Relaxed point defects in NaInGe2 (C2221)

Each is one defect in a periodic cell, named by the atoms that it adds and removes. Nearby atoms may have rearranged, and its site needn't be the most stable one. Unless it was free, the lattice is the bulk crystal's, which may come from another functional.

One In vacancy (Ge32In15Na16, net moment 1.3 μB), relaxed in r2SCAN+rVV10:
63
Lattice="-6.2267 -10.1649 0 -6.2267 10.1649 0 18.6801 0 -11.7695" pbc="T T T"
Ge 11.587 -3.937 -11.214
Ge 14.742 1.114 -11.188
Ge 11.603 6.168 -11.217
Ge 8.317 1.077 -11.115
Na 8.969 3.991 -10.419
In 9.328 -2.727 -10.275
Na 6.227 -1.135 -10.298
Na 12.453 -1.007 -10.298
In 12.453 2.367 -10.298
In 9.352 7.438 -10.321
Na 9.711 -6.174 -10.177
Ge 4.136 1.077 -9.481
Ge 7.077 -3.997 -9.38
Ge 10.165 1.114 -9.409
Ge 7.093 6.228 -9.383
Ge 7.147 -6.242 -8.288
Ge 3.925 -1.091 -8.295
Ge 10.181 -1.121 -8.271
Na 6.775 1.176 -8.131
Ge 7.217 4.202 -7.977
Na 3.363 -4.041 -7.464
In 6.216 -2.33 -7.384
Na 0.008 0.985 -7.351
In 3.19 2.596 -7.41
In 9.461 2.753 -7.339
Na 3.063 6.074 -7.313
In 6.221 7.81 -7.332
Ge 5.507 -6.228 -6.4
Ge 2.283 -1.176 -6.409
Ge 8.486 -1.106 -6.444
Ge 5.355 3.96 -6.409
Ge 2.275 -9.025 -5.353
Ge 5.421 -3.963 -5.341
Ge -0.881 -3.943 -5.313
Ge 2.285 1.086 -5.344
In -0.021 -7.866 -4.474
Na 6.121 -0.965 -4.541
Na 3.113 -6.064 -4.414
In 3.113 -2.799 -4.414
In -3.113 -2.679 -4.414
In 0.021 2.299 -4.353
Na 3.113 4.03 -4.414
Na 0.106 -0.965 -4.286
Ge 0.805 -3.963 -3.487
Ge -2.275 1.14 -3.474
Ge 3.942 1.086 -3.483
Ge 0.881 6.222 -3.514
Ge -2.26 -1.106 -2.383
Ge -5.507 3.936 -2.427
Ge 0.872 3.96 -2.418
Ge -2.283 8.989 -2.418
Na -3.063 -4.091 -1.515
In -6.221 -2.355 -1.495
Na -6.235 0.985 -1.476
In -3.235 2.753 -1.488
In -3.19 -7.569 -1.417
In 0.01 -2.33 -1.443
Na -3.363 6.124 -1.363
Ge -7.217 -5.963 -0.85
Na -0.548 1.176 -0.696
Ge -3.954 -1.121 -0.556
Ge -10.152 -1.091 -0.533
Ge -7.147 3.923 -0.539
